Relaxed structures from a DFT study of interstitial B at the metastable form of the coincidence interface of IrAl(110) with O-terminated α-quartz SiO2(0001)

They can include metastable forms and reference structures, such as a clean host or a free molecule. Learned potentials proposed many of the starting structures, and made any amorphous part.

A slab (Al63BIr63O72Si30), relaxed in r2SCAN with the first 38 atoms held:
229
Lattice="0 8.4671 0 -14.9678 0 0 0 0 36.99" pbc="T T F"
Si -12.256 1.557 15.006
Si -9.775 5.786 15.06
Si -14.774 5.717 15.226
Si -7.332 1.705 15.258
Si -2.222 1.683 15.301
Si -4.748 5.97 15.283
O -13.635 0.93 15.491
O -1.036 4.882 15.821
O -11.019 5.281 15.92
O -5.954 1.797 16.132
O -8.52 5.962 16.1
O -3.39 6.124 16.163
O -8.517 1.455 16.341
O -11.308 1.643 16.339
O -3.344 1.231 16.429
O -0.981 1.627 16.401
O -5.862 5.511 16.428
O -13.757 5.891 16.5
Al -14.227 0.885 17.113
Al -2.142 5.131 17.144
Al -4.931 0.855 17.307
Al -7.631 5.021 17.32
Al -10.831 0.613 17.726
Al -10.921 5.033 17.654
Al -1.972 0.691 17.846
Al -7.91 0.736 17.88
Al -13.835 4.81 17.919
Ir -12.252 2.88 18.032
Al -4.904 4.964 17.968
Ir -9.26 7.102 18.038
Ir -6.34 2.924 18.108
Ir -0.523 2.973 18.095
Ir -9.247 3.054 18.079
Ir -3.344 3.057 18.126
Ir -12.515 7.248 18.087
Ir -3.443 7.165 18.106
Ir -0.326 7.245 18.101
Ir -6.288 7.28 18.102
O -8.825 2.95 6.509
O -11.392 7.229 6.537
O -6.109 7.23 6.504
O -13.981 2.893 6.641
O -3.603 3.051 6.625
O -1.386 7.302 6.616
O -4.644 2.228 7.545
O -7.115 6.482 7.523
O -12.214 6.388 7.645
O -2.3 6.431 7.62
O -9.701 2.216 7.65
O -14.851 2.11 7.751
Si -8.729 3.463 8.04
Si -11.305 7.661 8.093
Si -6.169 7.696 8.05
Si -13.902 3.359 8.188
Si -3.754 3.426 8.19
Si -1.388 7.649 8.196
O -6.808 0.615 8.499
O -9.347 4.849 8.513
O -12.014 0.506 8.649
O -14.562 4.718 8.694
O -4.457 4.767 8.684
O -2.091 0.485 8.782
O -7.456 3.129 8.976
O -9.995 7.359 8.989
O -12.626 3.03 9.116
O -5.002 7.325 9.102
O -0.149 7.266 9.155
O -2.622 3.029 9.271
Si -6.963 1.738 9.639
Si -9.467 5.979 9.653
Si -12.073 1.656 9.775
Si -14.564 5.89 9.8
Si -4.51 5.943 9.781
Si -2.113 1.63 9.91
O -10.605 1.928 10.391
O -5.558 2.005 10.402
O -13.079 6.161 10.366
O -8.035 6.237 10.365
O -3.053 6.184 10.44
O -0.651 1.861 10.549
O -8.055 1.227 10.711
O -10.539 5.472 10.752
O -13.095 1.18 10.941
O -0.587 5.446 11.012
O -5.549 5.532 10.952
O -3.147 1.181 11.081
Si -9.486 1.392 11.429
Si -11.977 5.677 11.451
Si -7.044 5.705 11.532
Si -4.631 1.499 11.631
Si -2.055 5.718 11.627
Si -14.517 1.445 11.66
O -9.901 8.417 12.017
O -12.432 4.271 12.089
O -7.539 4.276 12.092
O -5.274 0.186 12.31
O -2.62 4.383 12.342
O -0.017 0.109 12.436
O -9.353 2.456 12.636
O -11.878 6.802 12.603
O -14.396 2.652 12.724
O -1.999 6.883 12.74
O -4.548 2.645 12.769
O -7.026 6.762 12.761
Si -10.858 7.892 13.214
Si -13.339 3.731 13.31
Si -8.476 3.652 13.254
Si -6.182 7.95 13.445
Si -3.587 3.737 13.456
Si -1.028 7.92 13.506
O -11.647 0.684 13.802
O -9.444 4.783 13.838
O -14.136 4.961 13.962
O -7.189 0.518 14.16
O -1.987 0.581 14.169
O -4.54 4.838 14.159
O -12.412 3.055 14.429
O -9.993 7.245 14.399
O -7.553 3.094 14.464
O -2.668 3.042 14.599
O -5.19 7.35 14.589
O -0.245 7.177 14.692
Ir -9.373 0.669 20.047
Al -13.838 2.769 19.976
Al -10.837 2.796 20.02
Ir -12.359 4.907 20.048
Al -10.863 7.02 19.959
Al -1.872 7.024 20.029
Ir -12.338 0.677 20.075
Ir -6.38 0.693 20.11
Ir -3.388 0.688 20.081
Ir -0.4 0.718 20.088
Al -7.859 2.808 20.063
Al -4.87 2.785 20.084
Al -1.899 2.818 20.116
Ir -9.376 4.923 20.076
Ir -6.383 4.921 20.093
Ir -3.373 4.94 20.133
Ir -0.378 4.912 20.074
Al -13.872 7.045 20.098
Al -7.86 7.015 20.057
Al -4.878 7.048 20.111
Al -13.845 0.691 22.126
Al -10.875 0.681 22.126
Al -7.873 0.683 22.144
Al -1.893 0.69 22.134
Al -13.868 4.911 22.12
Al -10.854 4.919 22.121
Al -7.887 4.924 22.147
Al -4.879 0.689 22.166
Ir -12.359 2.803 22.166
Ir -9.369 2.783 22.174
Ir -6.376 2.803 22.208
Ir -3.392 2.802 22.216
Ir -0.38 2.792 22.197
Al -4.883 4.923 22.156
Al -1.869 4.923 22.163
Ir -12.351 7.015 22.172
Ir -9.378 7.04 22.179
Ir -6.382 7.029 22.204
Ir -3.375 7.035 22.208
Ir -0.394 7.041 22.182
Ir -12.356 0.678 24.258
Ir -9.374 0.675 24.272
Ir -6.377 0.676 24.282
Ir -3.381 0.67 24.282
Ir -0.384 0.667 24.259
Al -13.862 2.792 24.296
Al -10.857 2.792 24.282
Al -7.872 2.797 24.281
Al -4.878 2.798 24.347
Al -1.893 2.794 24.305
Ir -12.36 4.898 24.255
Ir -9.374 4.915 24.262
Ir -6.378 4.917 24.287
Ir -3.383 4.915 24.282
Ir -0.387 4.907 24.27
Al -13.857 7.023 24.262
Al -10.876 7.032 24.3
Al -7.881 7.037 24.302
Al -4.877 7.031 24.306
Al -1.867 7.025 24.313
Al -13.855 0.685 26.365
Al -10.859 0.676 26.433
Al -7.868 0.681 26.423
Al -4.899 0.682 26.43
Al -1.859 0.68 26.374
Ir -12.336 2.775 26.363
Ir -9.346 2.795 26.361
Ir -6.419 2.796 26.392
Ir -3.408 2.772 26.402
Ir -0.414 2.794 26.351
Al -13.842 4.893 26.379
Al -10.875 4.919 26.38
Al -7.882 4.931 26.39
Al -4.856 4.918 26.427
Al -1.926 4.896 26.415
Ir -12.396 7.033 26.363
Ir -3.363 7.028 26.369
Ir -0.34 7.007 26.395
Ir -9.387 7.05 26.376
Ir -6.366 7.05 26.382
Ir -3.321 0.58 28.419
Ir -0.393 0.861 28.437
Ir -0.403 4.714 28.436
Ir -12.408 4.86 28.427
Ir -9.362 5.012 28.409
Ir -6.432 5.023 28.417
Ir -9.375 0.608 28.511
Ir -6.334 0.643 28.527
Ir -12.368 0.72 28.479
Ir -3.334 4.992 28.516
Al -1.741 7.023 28.54
Al -13.753 2.774 28.589
Al -10.756 2.878 28.556
Al -5.049 2.938 28.564
Al -10.996 6.962 28.562
Al -4.837 7.004 28.594
Al -7.867 7.082 28.65
Ir -7.923 2.773 28.829
Ir -13.951 7.105 28.839
B -1.224 2.768 28.986
Ir -3.077 2.822 30.129
Al -10.886 0.67 30.381
Al -1.733 0.911 30.414
Al -4.78 1.011 30.383
Al -7.887 4.557 30.369
Al -13.86 5.339 30.405
Al -1.741 4.758 30.514

A slab (Al63BIr63O72Si30), relaxed in r2SCAN with the first 38 atoms held:
229
Lattice="0 8.4671 0 -14.9678 0 0 0 0 36.99" pbc="T T F"
Si -12.256 1.557 15.006
Si -9.775 5.786 15.06
Si -14.774 5.717 15.226
Si -7.332 1.705 15.258
Si -2.222 1.683 15.301
Si -4.748 5.97 15.283
O -13.635 0.93 15.491
O -1.036 4.882 15.821
O -11.019 5.281 15.92
O -5.954 1.797 16.132
O -8.52 5.962 16.1
O -3.39 6.124 16.163
O -8.517 1.455 16.341
O -11.308 1.643 16.339
O -3.344 1.231 16.429
O -0.981 1.627 16.401
O -5.862 5.511 16.428
O -13.757 5.891 16.5
Al -14.227 0.885 17.113
Al -2.142 5.131 17.144
Al -4.931 0.855 17.307
Al -7.631 5.021 17.32
Al -10.831 0.613 17.726
Al -10.921 5.033 17.654
Al -1.972 0.691 17.846
Al -7.91 0.736 17.88
Al -13.835 4.81 17.919
Ir -12.252 2.88 18.032
Al -4.904 4.964 17.968
Ir -9.26 7.102 18.038
Ir -6.34 2.924 18.108
Ir -0.523 2.973 18.095
Ir -9.247 3.054 18.079
Ir -3.344 3.057 18.126
Ir -12.515 7.248 18.087
Ir -3.443 7.165 18.106
Ir -0.326 7.245 18.101
Ir -6.288 7.28 18.102
O -8.824 2.952 6.514
O -11.393 7.23 6.542
O -6.108 7.231 6.508
O -13.981 2.894 6.645
O -3.603 3.052 6.629
O -1.385 7.302 6.621
O -4.644 2.229 7.548
O -7.115 6.484 7.526
O -12.214 6.389 7.649
O -2.301 6.431 7.624
O -9.701 2.217 7.654
O -14.852 2.111 7.755
Si -8.729 3.464 8.044
Si -11.306 7.662 8.097
Si -6.169 7.697 8.055
Si -13.902 3.36 8.192
Si -3.754 3.427 8.194
Si -1.389 7.649 8.2
O -6.808 0.616 8.503
O -9.348 4.85 8.517
O -12.014 0.507 8.654
O -14.562 4.719 8.697
O -4.459 4.768 8.688
O -2.093 0.486 8.785
O -7.458 3.13 8.982
O -9.995 7.36 8.993
O -12.626 3.032 9.12
O -5.004 7.326 9.108
O -0.152 7.267 9.16
O -2.623 3.03 9.276
Si -6.963 1.739 9.644
Si -9.468 5.98 9.657
Si -12.073 1.658 9.779
Si -14.565 5.891 9.804
Si -4.511 5.943 9.785
Si -2.114 1.631 9.914
O -10.605 1.93 10.395
O -5.558 2.006 10.406
O -13.079 6.163 10.369
O -8.035 6.238 10.369
O -3.054 6.185 10.443
O -0.652 1.861 10.551
O -8.055 1.227 10.716
O -10.54 5.472 10.756
O -13.095 1.181 10.946
O -0.588 5.445 11.016
O -5.549 5.531 10.957
O -3.148 1.18 11.085
Si -9.486 1.391 11.433
Si -11.978 5.676 11.454
Si -7.045 5.704 11.535
Si -4.632 1.497 11.634
Si -2.056 5.716 11.629
Si -14.518 1.444 11.662
O -9.903 8.415 12.017
O -12.435 4.269 12.089
O -7.541 4.273 12.092
O -5.276 0.183 12.309
O -2.622 4.38 12.342
O -0.018 0.106 12.435
O -9.354 2.453 12.641
O -11.88 6.799 12.608
O -14.398 2.65 12.728
O -2.001 6.881 12.745
O -4.549 2.641 12.775
O -7.027 6.758 12.767
Si -10.859 7.891 13.216
Si -13.341 3.73 13.311
Si -8.477 3.651 13.255
Si -6.183 7.949 13.446
Si -3.589 3.736 13.458
Si -1.029 7.919 13.507
O -11.647 0.684 13.802
O -9.444 4.783 13.837
O -14.137 4.961 13.961
O -7.19 0.519 14.159
O -1.987 0.582 14.169
O -4.541 4.838 14.159
O -12.412 3.056 14.43
O -9.992 7.246 14.401
O -7.553 3.096 14.466
O -2.668 3.044 14.601
O -5.19 7.351 14.591
O -0.245 7.178 14.694
Ir -9.373 0.67 20.046
Al -13.833 2.77 19.976
Al -10.836 2.796 20.022
Ir -12.357 4.908 20.046
Al -10.862 7.022 19.958
Al -1.87 7.026 20.027
Ir -12.336 0.679 20.074
Ir -6.378 0.695 20.109
Ir -3.385 0.688 20.083
Ir -0.398 0.72 20.091
Al -7.86 2.807 20.064
Al -4.869 2.786 20.084
Al -1.898 2.819 20.116
Ir -9.375 4.923 20.073
Ir -6.382 4.921 20.093
Ir -3.371 4.942 20.132
Ir -0.375 4.913 20.076
Al -13.87 7.047 20.097
Al -7.86 7.017 20.054
Al -4.877 7.05 20.11
Al -13.84 0.697 22.128
Al -10.873 0.686 22.127
Al -7.877 0.687 22.141
Al -1.889 0.695 22.137
Al -13.86 4.916 22.117
Al -10.85 4.919 22.12
Al -7.889 4.922 22.144
Al -4.877 0.691 22.165
Ir -12.355 2.807 22.169
Ir -9.368 2.784 22.178
Ir -6.376 2.803 22.212
Ir -3.389 2.805 22.213
Ir -0.375 2.797 22.198
Al -4.883 4.926 22.151
Al -1.867 4.927 22.159
Ir -12.349 7.018 22.168
Ir -9.377 7.042 22.176
Ir -6.384 7.031 22.201
Ir -3.37 7.039 22.21
Ir -0.39 7.048 22.185
Ir -12.353 4.906 24.248
Ir -12.354 0.685 24.256
Ir -9.37 0.68 24.276
Ir -6.384 0.674 24.282
Ir -3.379 0.683 24.282
Ir -0.377 0.68 24.272
Al -13.854 2.799 24.299
Al -10.849 2.795 24.302
Al -7.872 2.799 24.298
Al -4.882 2.801 24.338
Al -1.877 2.8 24.296
Ir -9.37 4.91 24.263
Ir -6.381 4.923 24.282
Ir -3.379 4.915 24.276
Ir -0.377 4.921 24.268
Al -13.847 7.036 24.264
Al -10.87 7.036 24.29
Al -7.894 7.036 24.298
Al -4.875 7.037 24.29
Al -1.866 7.038 24.315
Al -13.853 0.704 26.398
Al -10.87 0.682 26.43
Al -7.864 0.695 26.435
Al -4.915 0.706 26.397
Al -1.85 0.681 26.38
Ir -12.344 2.786 26.36
Ir -9.336 2.798 26.399
Ir -6.39 2.812 26.399
Ir -3.354 2.797 26.408
Ir -0.404 2.819 26.393
Al -13.822 4.908 26.366
Al -10.88 4.93 26.38
Al -7.878 4.925 26.402
Al -4.874 4.916 26.388
Al -1.895 4.937 26.382
Ir -9.392 7.044 26.363
Ir -6.373 7.046 26.374
Ir -0.332 7.031 26.39
Ir -12.385 7.055 26.354
Ir -3.391 7.052 26.359
Ir -3.399 0.62 28.406
Ir -0.408 0.671 28.442
Ir -12.403 4.823 28.423
Ir -0.359 4.946 28.398
Ir -9.367 5.031 28.417
Ir -6.405 4.952 28.437
Ir -3.363 5.028 28.43
Ir -9.372 0.563 28.492
Ir -6.313 0.686 28.52
Ir -12.33 0.826 28.509
Al -13.932 2.781 28.609
Al -10.774 2.916 28.563
Al -4.848 2.894 28.564
Al -11.043 6.992 28.604
Al -4.905 6.986 28.563
Al -1.82 7.048 28.55
Al -7.846 7.076 28.571
Ir -1.914 2.807 28.845
Ir -13.791 7.121 28.822
Ir -7.971 2.746 29.076
B -9.143 1.762 30.245
Al -1.993 1.006 30.425
Al -1.876 4.626 30.372
Al -7.905 4.757 30.357
Al -13.83 5.361 30.402
Al -4.812 0.643 30.483
Al -11.039 0.893 30.514

A slab (Al63BIr63O72Si30), relaxed in r2SCAN with the first 38 atoms held:
229
Lattice="0 8.4671 0 -14.9678 0 0 0 0 36.99" pbc="T T F"
Si -12.256 1.557 15.006
Si -9.775 5.786 15.06
Si -14.774 5.717 15.226
Si -7.332 1.705 15.258
Si -2.222 1.683 15.301
Si -4.748 5.97 15.283
O -13.635 0.93 15.491
O -1.036 4.882 15.821
O -11.019 5.281 15.92
O -5.954 1.797 16.132
O -8.52 5.962 16.1
O -3.39 6.124 16.163
O -8.517 1.455 16.341
O -11.308 1.643 16.339
O -3.344 1.231 16.429
O -0.981 1.627 16.401
O -5.862 5.511 16.428
O -13.757 5.891 16.5
Al -14.227 0.885 17.113
Al -2.142 5.131 17.144
Al -4.931 0.855 17.307
Al -7.631 5.021 17.32
Al -10.831 0.613 17.726
Al -10.921 5.033 17.654
Al -1.972 0.691 17.846
Al -7.91 0.736 17.88
Al -13.835 4.81 17.919
Ir -12.252 2.88 18.032
Al -4.904 4.964 17.968
Ir -9.26 7.102 18.038
Ir -6.34 2.924 18.108
Ir -0.523 2.973 18.095
Ir -9.247 3.054 18.079
Ir -3.344 3.057 18.126
Ir -12.515 7.248 18.087
Ir -3.443 7.165 18.106
Ir -0.326 7.245 18.101
Ir -6.288 7.28 18.102
O -8.826 2.95 6.511
O -11.395 7.228 6.539
O -6.11 7.231 6.506
O -13.983 2.895 6.643
O -3.604 3.052 6.626
O -1.387 7.303 6.618
O -4.645 2.23 7.546
O -7.116 6.484 7.525
O -12.217 6.389 7.647
O -2.302 6.432 7.622
O -9.702 2.216 7.652
O -14.853 2.112 7.752
Si -8.731 3.464 8.041
Si -11.308 7.661 8.095
Si -6.17 7.697 8.052
Si -13.904 3.36 8.19
Si -3.755 3.428 8.191
Si -1.389 7.65 8.197
O -6.808 0.617 8.5
O -9.349 4.849 8.514
O -12.016 0.507 8.65
O -14.564 4.719 8.696
O -4.458 4.769 8.685
O -2.092 0.487 8.783
O -7.459 3.13 8.978
O -9.997 7.359 8.991
O -12.628 3.031 9.118
O -5.004 7.327 9.104
O -0.152 7.267 9.157
O -2.624 3.031 9.272
Si -6.964 1.739 9.641
Si -9.47 5.979 9.655
Si -12.075 1.657 9.776
Si -14.566 5.891 9.802
Si -4.511 5.944 9.782
Si -2.115 1.632 9.911
O -10.608 1.929 10.393
O -5.56 2.007 10.405
O -13.081 6.163 10.367
O -8.037 6.237 10.367
O -3.055 6.186 10.442
O -0.653 1.864 10.55
O -8.057 1.227 10.711
O -10.541 5.471 10.753
O -13.097 1.18 10.942
O -0.589 5.447 11.014
O -5.551 5.531 10.952
O -3.149 1.182 11.081
Si -9.487 1.391 11.43
Si -11.979 5.676 11.452
Si -7.046 5.705 11.533
Si -4.633 1.498 11.632
Si -2.058 5.717 11.628
Si -14.519 1.444 11.661
O -9.903 8.416 12.017
O -12.436 4.27 12.088
O -7.541 4.274 12.091
O -5.276 0.183 12.308
O -2.624 4.38 12.339
O -0.021 0.106 12.432
O -9.354 2.454 12.637
O -11.879 6.799 12.605
O -14.397 2.649 12.728
O -2.001 6.879 12.745
O -4.55 2.642 12.774
O -7.027 6.76 12.764
Si -10.859 7.891 13.215
Si -13.341 3.73 13.311
Si -8.477 3.651 13.254
Si -6.183 7.949 13.445
Si -3.589 3.736 13.457
Si -1.03 7.919 13.506
O -11.648 0.683 13.802
O -9.444 4.783 13.837
O -14.137 4.96 13.962
O -7.189 0.519 14.159
O -1.987 0.581 14.169
O -4.54 4.838 14.159
O -12.411 3.056 14.429
O -9.993 7.245 14.4
O -7.553 3.095 14.464
O -2.668 3.043 14.599
O -5.19 7.35 14.589
O -0.244 7.177 14.692
Ir -9.372 0.671 20.043
Al -13.839 2.768 19.976
Al -10.836 2.797 20.016
Ir -12.36 4.907 20.043
Al -10.862 7.021 19.956
Al -1.873 7.023 20.03
Ir -12.338 0.678 20.071
Ir -6.375 0.694 20.109
Ir -3.385 0.686 20.09
Ir -0.402 0.717 20.092
Al -7.856 2.808 20.062
Al -4.866 2.785 20.085
Al -1.9 2.817 20.119
Ir -9.372 4.925 20.07
Ir -6.378 4.922 20.093
Ir -3.372 4.94 20.14
Ir -0.38 4.912 20.078
Al -13.874 7.045 20.097
Al -7.857 7.017 20.054
Al -4.874 7.049 20.113
Al -13.843 0.694 22.126
Al -10.874 0.683 22.121
Al -7.872 0.687 22.138
Al -1.892 0.69 22.146
Al -13.868 4.911 22.118
Al -10.849 4.922 22.108
Al -7.885 4.925 22.142
Al -4.875 0.689 22.172
Ir -12.356 2.805 22.158
Ir -9.369 2.787 22.166
Ir -6.372 2.805 22.206
Ir -3.389 2.801 22.227
Ir -0.381 2.792 22.202
Al -4.881 4.923 22.16
Al -1.87 4.921 22.172
Ir -12.351 7.016 22.161
Ir -9.373 7.044 22.17
Ir -6.38 7.032 22.202
Ir -3.372 7.034 22.224
Ir -0.395 7.043 22.186
Ir -12.351 0.676 24.247
Ir -12.348 4.904 24.233
Ir -9.37 0.681 24.266
Ir -6.381 0.683 24.276
Ir -3.38 0.667 24.307
Ir -0.379 0.673 24.27
Al -13.845 2.792 24.285
Al -10.856 2.792 24.282
Al -7.88 2.802 24.267
Al -1.888 2.792 24.326
Ir -9.375 4.918 24.252
Ir -6.38 4.92 24.281
Ir -3.382 4.91 24.301
Ir -0.381 4.906 24.275
Al -13.853 7.026 24.257
Al -10.862 7.039 24.277
Al -7.884 7.041 24.3
Al -4.882 7.03 24.31
Al -1.869 7.022 24.329
Al -4.873 2.799 24.354
Ir -12.334 2.777 26.347
Al -13.795 4.902 26.344
Ir -12.367 7.041 26.328
Al -13.838 0.68 26.379
Al -10.855 0.692 26.431
Al -7.87 0.679 26.434
Al -4.938 0.695 26.423
Al -1.829 0.667 26.386
Ir -9.336 2.8 26.359
Ir -6.432 2.81 26.37
Ir -3.373 2.77 26.436
Ir -0.372 2.801 26.388
Al -10.88 4.914 26.376
Al -7.9 4.947 26.376
Al -4.886 4.904 26.431
Al -1.928 4.891 26.434
Ir -3.386 7.009 26.4
Ir -0.333 7.006 26.38
Ir -9.398 7.059 26.371
Ir -6.377 7.055 26.373
Ir -0.352 0.623 28.439
Ir -3.367 0.653 28.381
Ir -12.403 4.783 28.436
Ir -0.316 4.944 28.367
Ir -9.381 5.027 28.399
Ir -6.49 5.074 28.419
Ir -9.381 0.61 28.514
Ir -6.33 0.611 28.547
Ir -12.334 0.82 28.494
Al -1.851 7.009 28.523
Al -13.886 2.763 28.619
Al -10.718 2.884 28.574
Al -5.304 2.93 28.63
Ir -3.434 4.839 28.564
Al -11.045 6.959 28.571
Al -4.862 6.993 28.627
Al -7.912 7.101 28.659
Ir -13.747 7.098 28.796
Ir -7.934 2.772 28.872
Ir -1.693 2.786 28.906
B -3.472 2.871 29.801
Al -10.865 0.675 30.404
Al -1.971 0.902 30.444
Al -7.949 4.575 30.371
Al -1.697 4.709 30.439
Al -13.857 5.38 30.435
Al -4.75 1.134 30.459

A slab (Al63BIr63O72Si30), relaxed in r2SCAN with the first 38 atoms held:
229
Lattice="0 8.4671 0 -14.9678 0 0 0 0 36.99" pbc="T T F"
Si -12.256 1.557 15.006
Si -9.775 5.786 15.06
Si -14.774 5.717 15.226
Si -7.332 1.705 15.258
Si -2.222 1.683 15.301
Si -4.748 5.97 15.283
O -13.635 0.93 15.491
O -1.036 4.882 15.821
O -11.019 5.281 15.92
O -5.954 1.797 16.132
O -8.52 5.962 16.1
O -3.39 6.124 16.163
O -8.517 1.455 16.341
O -11.308 1.643 16.339
O -3.344 1.231 16.429
O -0.981 1.627 16.401
O -5.862 5.511 16.428
O -13.757 5.891 16.5
Al -14.227 0.885 17.113
Al -2.142 5.131 17.144
Al -4.931 0.855 17.307
Al -7.631 5.021 17.32
Al -10.831 0.613 17.726
Al -10.921 5.033 17.654
Al -1.972 0.691 17.846
Al -7.91 0.736 17.88
Al -13.835 4.81 17.919
Ir -12.252 2.88 18.032
Al -4.904 4.964 17.968
Ir -9.26 7.102 18.038
Ir -6.34 2.924 18.108
Ir -0.523 2.973 18.095
Ir -9.247 3.054 18.079
Ir -3.344 3.057 18.126
Ir -12.515 7.248 18.087
Ir -3.443 7.165 18.106
Ir -0.326 7.245 18.101
Ir -6.288 7.28 18.102
O -8.824 2.951 6.509
O -11.393 7.231 6.536
O -6.11 7.233 6.504
O -13.981 2.894 6.641
O -3.605 3.05 6.625
O -1.386 7.303 6.616
O -4.644 2.228 7.547
O -7.115 6.483 7.523
O -9.701 2.216 7.649
O -12.214 6.39 7.644
O -2.3 6.431 7.621
O -14.85 2.111 7.752
Si -8.729 3.463 8.04
Si -11.305 7.662 8.092
Si -6.169 7.697 8.05
Si -13.901 3.36 8.188
Si -3.753 3.426 8.19
Si -1.388 7.649 8.195
O -6.809 0.615 8.501
O -9.348 4.848 8.513
O -12.014 0.506 8.65
O -14.56 4.719 8.693
O -4.456 4.768 8.684
O -2.091 0.486 8.781
O -7.457 3.129 8.976
O -9.994 7.359 8.987
O -12.624 3.032 9.115
O -5.002 7.326 9.102
O -0.149 7.267 9.154
O -2.621 3.03 9.271
Si -6.963 1.739 9.64
Si -9.468 5.979 9.652
Si -12.072 1.658 9.774
Si -14.564 5.891 9.799
Si -4.51 5.943 9.781
Si -2.113 1.631 9.91
O -10.605 1.93 10.391
O -5.557 2.007 10.402
O -13.08 6.163 10.367
O -8.036 6.237 10.365
O -3.054 6.186 10.441
O -0.652 1.862 10.549
O -8.054 1.229 10.713
O -10.54 5.473 10.751
O -13.095 1.183 10.941
O -0.589 5.446 11.01
O -5.55 5.531 10.951
O -3.148 1.181 11.08
Si -9.486 1.393 11.43
Si -11.978 5.678 11.451
Si -7.045 5.705 11.531
Si -4.632 1.499 11.63
Si -2.056 5.718 11.626
Si -14.516 1.445 11.66
O -9.901 8.418 12.017
O -12.433 4.272 12.089
O -7.54 4.276 12.091
O -5.275 0.186 12.308
O -2.621 4.384 12.342
O -0.016 0.109 12.435
O -9.354 2.456 12.637
O -11.878 6.802 12.603
O -14.396 2.653 12.724
O -1.998 6.884 12.74
O -4.547 2.644 12.77
O -7.026 6.762 12.761
Si -10.857 7.892 13.214
Si -13.339 3.731 13.31
Si -8.476 3.652 13.254
Si -6.182 7.95 13.444
Si -3.587 3.737 13.457
Si -1.027 7.921 13.506
O -11.647 0.684 13.802
O -9.444 4.783 13.838
O -14.136 4.96 13.962
O -7.188 0.518 14.16
O -1.986 0.582 14.169
O -4.54 4.837 14.16
O -12.411 3.055 14.428
O -9.992 7.245 14.399
O -7.553 3.094 14.463
O -2.667 3.043 14.599
O -5.19 7.35 14.588
O -0.244 7.177 14.692
Al -13.833 2.77 19.972
Al -10.831 2.797 20.019
Ir -12.354 4.909 20.038
Al -10.858 7.023 19.96
Al -1.874 7.027 20.026
Ir -12.329 0.68 20.069
Ir -9.367 0.67 20.052
Ir -6.382 0.693 20.12
Ir -3.393 0.687 20.083
Ir -0.399 0.72 20.083
Al -7.857 2.807 20.065
Al -4.871 2.785 20.085
Al -1.903 2.819 20.114
Ir -9.369 4.925 20.075
Ir -6.382 4.921 20.098
Ir -3.374 4.942 20.132
Ir -0.378 4.915 20.069
Al -13.868 7.048 20.093
Al -7.859 7.018 20.059
Al -4.88 7.05 20.114
Al -13.833 0.697 22.117
Al -10.864 0.683 22.137
Al -1.892 0.696 22.126
Al -13.859 4.918 22.104
Al -10.847 4.925 22.113
Al -7.879 0.684 22.165
Al -4.886 0.689 22.18
Ir -12.349 2.805 22.152
Ir -9.362 2.787 22.181
Ir -6.377 2.803 22.22
Ir -3.394 2.803 22.212
Ir -0.374 2.798 22.183
Al -7.888 4.925 22.151
Al -4.882 4.926 22.155
Al -1.87 4.926 22.156
Ir -12.345 7.023 22.153
Ir -9.37 7.044 22.186
Ir -6.387 7.029 22.217
Ir -3.375 7.039 22.211
Ir -0.393 7.05 22.173
Ir -12.354 0.671 24.247
Ir -0.374 0.686 24.245
Ir -12.35 4.917 24.21
Al -13.846 7.032 24.246
Ir -9.372 0.677 24.311
Ir -6.39 0.672 24.31
Ir -3.371 0.681 24.278
Al -13.851 2.803 24.276
Al -10.855 2.789 24.276
Al -7.865 2.787 24.303
Al -1.876 2.805 24.289
Ir -9.368 4.92 24.267
Ir -6.38 4.919 24.297
Ir -3.384 4.913 24.272
Ir -0.373 4.919 24.25
Al -10.862 7.043 24.292
Al -7.899 7.049 24.337
Al -4.885 7.039 24.304
Al -1.862 7.033 24.309
Al -4.88 2.794 24.35
Ir -12.343 2.814 26.275
Ir -12.387 7.006 26.33
Ir -3.39 7.039 26.347
Al -13.861 0.679 26.356
Al -4.876 0.696 26.39
Al -1.818 0.671 26.351
Ir -9.331 2.801 26.355
Ir -6.387 2.779 26.424
Ir -3.342 2.802 26.401
Ir -0.399 2.824 26.373
Al -13.83 4.898 26.37
Al -10.892 4.889 26.373
Al -7.866 4.937 26.386
Al -4.873 4.911 26.401
Al -1.882 4.935 26.373
Ir -0.327 7.023 26.355
Ir -9.421 7.063 26.429
Ir -6.388 7.074 26.424
Al -10.91 0.708 26.503
Al -7.909 0.701 26.607
Ir -3.294 0.624 28.359
Ir -0.395 0.618 28.427
Ir -9.34 4.913 28.378
Ir -6.412 4.931 28.431
Ir -3.336 5.011 28.428
Ir -0.36 5.049 28.417
Ir -12.621 1.171 28.45
Ir -12.443 4.627 28.456
Al -11.038 6.689 28.528
Al -1.841 7.061 28.526
Al -10.671 2.782 28.646
Al -4.793 2.905 28.593
Al -4.862 6.94 28.592
Al -7.898 7.046 28.609
Ir -6.054 0.678 28.669
Ir -9.847 0.378 28.832
Ir -8.005 2.598 28.821
Al -14.274 2.858 28.812
Ir -1.876 2.806 28.879
Ir -13.527 7.195 28.934
B -7.952 0.69 29.379
Al -7.895 4.475 30.316
Al -11.806 8.393 30.288
Al -1.895 0.947 30.413
Al -1.858 4.652 30.381
Al -13.79 5.372 30.414
Al -4.529 0.635 30.578
